Relaxed structures from a DFT study of the aqueous equilibrium [ZrF2(H2O)6]²⁺ + F⁻ ⇌ [ZrF3(H2O)5]⁺ + H2O

They can include metastable forms and fragments. Learned potentials proposed many of the starting structures.

A dissolved species (3 F, 8 H, 4 O and 1 Zr atoms, charge +1, singlet), relaxed in B3LYP-D4 in a continuum of water:
16
pbc="F F F"
Zr 0.895 0.334 0.016
F 2.129 -0.567 -1.219
F 1.008 2.3 -0.11
F 2.451 0.547 1.222
O 0.518 -1.016 1.797
O -1.173 0.954 0.769
O -0.399 -1.445 -0.738
O -0.036 0.925 -2.029
H -1.817 0.29 1.069
H -0.474 1.788 -2.108
H -0.038 -2.337 -0.597
H -0.349 -1.422 1.967
H -1.674 1.613 0.259
H 0.89 -0.757 2.657
H -1.332 -1.486 -0.468
H -0.599 0.28 -2.488

A dissolved species (3 F, 6 H, 3 O and 1 Zr atoms, charge +1, singlet), relaxed in B3LYP-D4 in a continuum of water:
13
pbc="F F F"
Zr 0.02 -0.421 -0.949
F 1.1 -2.022 -1.196
F -1.653 -1.001 -1.761
F 0.71 0.645 -2.426
O 1.664 0.08 0.51
O -0.718 1.571 -0.217
O -0.991 -1.1 0.945
H -0.623 -0.91 1.824
H 2.267 -0.578 0.895
H -0.338 2.423 -0.492
H 1.592 0.815 1.143
H -1.077 1.688 0.679
H -1.954 -1.192 1.045

A dissolved species (3 F, 10 H, 5 O and 1 Zr atoms, charge +1, singlet), relaxed in B3LYP-D4 in a continuum of water:
19
pbc="F F F"
Zr -0.104 -0.506 -0.653
F 0.771 -2.272 -0.455
F 0.536 -0.442 -2.542
F -1.71 -1.275 -1.528
O 0.611 0.349 1.369
O -1.945 0.745 0.075
O 2.268 0.003 -0.63
O -1.172 -1.713 1.13
O 0.137 1.756 -1.176
H 1.169 1.144 1.369
H -0.02 0.452 2.101
H -2.778 0.256 0.174
H -1.873 1.324 0.851
H 2.795 -0.46 0.041
H 2.663 -0.239 -1.484
H -0.584 -2.309 1.623
H -1.701 -1.245 1.797
H 0.987 2.013 -1.572
H -0.048 2.42 -0.491

A dissolved species (3 F, 8 H, 4 O and 1 Zr atoms, charge +1, singlet), relaxed in B3LYP-D4 in a continuum of water:
16
pbc="F F F"
Zr 0.891 -0.323 0.038
F 2.256 1.088 -0.031
F 1.285 -1.817 -1.192
F 2.121 -1.305 1.242
O -0.408 1.602 0.143
O 0.532 0.461 -2.115
O -0.007 -0.217 2.117
O -1.192 -1.207 -0.238
H -1.376 1.514 0.136
H -0.198 2.236 0.849
H -0.009 1.256 -2.249
H 0.288 -0.171 -2.811
H -0.919 0.077 2.282
H 0.185 -0.934 2.744
H -1.957 -0.82 0.22
H -1.492 -1.437 -1.134

A dissolved species (3 F, 10 H, 5 O and 1 Zr atoms, charge +1, singlet), relaxed in B3LYP-D4 in a continuum of water:
19
pbc="F F F"
Zr -0.109 -0.503 -0.65
F 0.758 -2.276 -0.472
F 0.523 -0.443 -2.543
F -1.727 -1.25 -1.521
O 0.626 0.359 1.363
O -1.94 0.745 0.115
O 2.259 0.004 -0.639
O -1.161 -1.712 1.132
O 0.114 1.756 -1.188
H 1.183 1.154 1.35
H 0.008 0.465 2.105
H -2.779 0.263 0.192
H -1.87 1.302 0.908
H 2.793 -0.452 0.033
H 2.654 -0.236 -1.493
H -0.593 -2.371 1.563
H -1.624 -1.246 1.847
H 0.955 2.018 -1.598
H -0.069 2.422 -0.504

A dissolved species with 12 outer waters (3 F, 32 H, 16 O and 1 Zr atoms, charge +1, singlet), relaxed in B3LYP-D4 in a continuum of water:
52
pbc="F F F"
Zr 1.296 -0.959 0.318
F 2.474 0.663 0.149
F 2.087 -2.709 -0.154
F 2.408 -1.106 1.994
O -0.217 0.745 0.436
O 1.605 -0.61 -1.893
O -0.094 -1.742 1.849
O -0.494 -1.82 -0.864
H -1.176 0.504 0.52
H -0.201 1.367 -0.349
H 2.172 0.077 -2.353
H 1.339 -1.268 -2.553
H -1.015 -2.034 1.635
H -0.074 -1.434 2.808
H -1.253 -2.092 -0.285
H -0.891 -1.16 -1.498
O -0.029 -0.916 4.349
H -0.848 -0.457 4.59
H 0.668 -0.21 4.307
O -1.688 0.064 -2.364
H -1.13 0.873 -2.351
H -1.956 -0.075 -3.285
O 2.334 2.992 -1.163
H 2.212 3.723 -0.508
H 2.444 2.187 -0.61
O 2.007 0.842 3.892
H 2.311 0.211 3.206
H 1.553 1.55 3.382
O -0.778 -4.397 -2.009
H -0.538 -3.488 -1.732
H -0.85 -4.355 -2.974
O 3.063 1.204 -3.157
H 2.895 2.033 -2.662
H 2.714 1.364 -4.048
O -2.499 -2.42 0.879
H -2.883 -3.176 0.366
H -2.975 -1.597 0.638
O 1.814 4.716 0.908
H 1.328 4.043 1.442
H 1.159 5.404 0.713
O -3.178 -4.571 -0.631
H -2.369 -4.564 -1.2
H -3.919 -4.456 -1.244
O -0.216 2.324 -1.717
H 0.723 2.648 -1.637
H -0.776 3.108 -1.608
O 0.57 2.678 2.33
H -0.206 2.979 2.829
H 0.225 2.01 1.695
O -2.888 0.199 0.139
H -2.723 0.205 -0.83
H -3.536 0.901 0.305

A dissolved species with 12 outer waters (3 F, 32 H, 16 O and 1 Zr atoms, charge +1, singlet), relaxed in B3LYP-D4 in a continuum of water:
52
pbc="F F F"
Zr 1.266 -0.311 -0.583
F 2.238 1.408 -0.26
F 1.938 -1.565 -1.998
F 2.929 -1.013 0.328
O -0.421 1.131 0.037
O 0.947 0.835 -2.531
O 0.522 -1.303 1.23
O -0.624 -1.369 -1.294
H -1.334 0.746 0.075
H -0.318 1.699 0.851
H 0.587 1.75 -2.43
H 0.355 0.362 -3.174
H -0.411 -1.226 1.58
H 1.098 -1.25 2.047
H -1.474 -1.123 -0.855
H -0.772 -1.265 -2.274
O -0.303 0.768 3.975
H -0.154 1.519 3.363
H 0.51 0.221 3.903
O 1.634 3.997 0.322
H 2.019 3.113 0.143
H 1.01 4.101 -0.423
O -2.302 -3.236 4.051
H -2.181 -4.058 3.548
H -3.211 -3.288 4.385
O -2.678 -0.318 0.125
H -2.581 -0.589 1.074
H -3.604 -0.078 -0.027
O -0.117 2.849 2.077
H -0.902 3.411 2.169
H 0.538 3.39 1.565
O -2.759 -0.456 -5.627
H -2.934 0.481 -5.811
H -3.596 -0.794 -5.272
O 1.858 -0.956 3.516
H 2.026 -1.726 4.079
H 2.746 -0.579 3.285
O 1.455 -2.479 -4.516
H 1.291 -3.434 -4.5
H 1.725 -2.252 -3.6
O -0.649 -0.833 -3.912
H -0.028 -1.476 -4.328
H -1.407 -0.696 -4.529
O -0.169 3.225 -1.812
H -0.93 3.576 -2.299
H -0.54 2.629 -1.128
O -1.798 -1.002 2.527
H -2.002 -1.794 3.08
H -1.378 -0.331 3.124
O 4.105 0.131 2.46
H 3.826 -0.258 1.602
H 4.959 -0.281 2.663

A dissolved species with 12 outer waters (3 F, 34 H, 17 O and 1 Zr atoms, charge +1, singlet), relaxed in B3LYP-D4 in a continuum of water:
55
pbc="F F F"
Zr -0.481 -0.831 -0.993
F -0.045 -2.8 -1.005
F 0.296 -0.799 -2.872
F -2.111 -1.217 -2.078
O 0.22 -0.433 1.133
O -2.039 0.673 -0.311
O 1.886 -0.932 -0.806
O -1.937 -1.959 0.571
O 0.247 1.377 -1.291
H 0.747 0.399 1.308
H -0.484 -0.437 1.825
H -3.014 0.456 -0.318
H -1.863 1.27 0.458
H 2.271 -0.841 0.078
H 2.518 -0.493 -1.43
H -1.526 -2.738 1.042
H -2.223 -1.367 1.297
H 1.188 1.66 -1.122
H -0.296 2.019 -0.807
O 1.404 1.883 1.657
H 1.981 2.112 0.897
H 1.956 1.952 2.472
O 0.339 2.725 -3.863
H 0.74 3.583 -3.656
H 0.207 2.296 -2.993
O 1.948 0.526 -4.52
H 1.332 -0.055 -4.019
H 1.511 1.403 -4.445
O -1.967 -0.206 2.773
H -1.928 -0.393 3.722
H -1.907 0.769 2.675
O -4.657 0.142 -0.366
H -5.098 0.449 0.441
H -4.72 -0.845 -0.337
O -0.895 -4.024 1.957
H -0.856 -3.793 2.897
H 0.046 -4.093 1.666
O -1.331 2.285 1.765
H -1.632 3.205 1.809
H -0.344 2.312 1.743
O 2.918 2.096 3.932
H 3.12 1.241 4.343
H 2.471 2.601 4.63
O 1.567 -4.075 0.728
H 2.222 -3.465 1.1
H 1.118 -3.562 0.02
O 2.715 2.303 -0.772
H 3.232 1.694 -1.356
H 2.839 3.193 -1.134
O 3.626 0.387 -2.431
H 4.5 0.025 -2.64
H 3.129 0.473 -3.291
O -4.469 -2.595 -0.371
H -4.93 -3.059 0.344
H -3.539 -2.5 -0.057

A dissolved species with 12 outer waters (3 F, 34 H, 17 O and 1 Zr atoms, charge +1, singlet), relaxed in B3LYP-D4 in a continuum of water:
55
pbc="F F F"
Zr 0.372 -0.401 -0.856
F 1.011 -2.337 -0.795
F 1.244 -0.476 -2.712
F -1.157 -1.131 -1.977
O 0.869 0.605 1.146
O -1.483 0.914 -0.453
O 2.648 -0.263 -0.418
O -0.805 -1.506 0.805
O 0.782 1.745 -1.498
H 1.57 1.301 1.099
H 0.12 1 1.658
H -2.38 0.482 -0.468
H -1.475 1.448 0.37
H 2.949 -0.787 0.375
H 3.265 -0.437 -1.156
H -0.227 -1.989 1.447
H -1.521 -1.086 1.338
H 1.722 1.974 -1.705
H 0.469 2.482 -0.912
O -6.065 1.31 -1.201
H -6.721 1.517 -0.517
H -5.781 2.176 -1.536
O 3.842 -0.055 -2.908
H 2.904 -0.278 -3.11
H 4.392 -0.523 -3.552
O 0.279 3.819 0.195
H 1.155 3.627 0.596
H 0.39 4.67 -0.255
O -3.947 -0.184 -0.267
H -4.712 0.342 -0.599
H -3.934 -1.035 -0.768
O -1.351 1.715 2.187
H -1.451 2.462 2.795
H -2.009 1.026 2.444
O 2.685 2.662 0.917
H 3.394 2.821 1.557
H 3.116 2.585 0.037
O 3.337 -1.66 1.765
H 3.625 -1.063 2.472
H 2.499 -2.065 2.095
O 1.159 -4.693 0.442
H 0.371 -5.226 0.256
H 1.07 -3.893 -0.126
O 0.931 -2.862 2.425
H 0.699 -3.145 3.322
H 0.989 -3.684 1.876
O -2.945 -0.45 2.206
H -3.5 -0.374 1.387
H -3.429 -1.017 2.824
O 3.419 2.42 -1.788
H 3.762 1.626 -2.259
H 3.641 3.181 -2.344
O -3.406 -2.518 -1.595
H -3.84 -2.674 -2.446
H -2.542 -2.099 -1.817
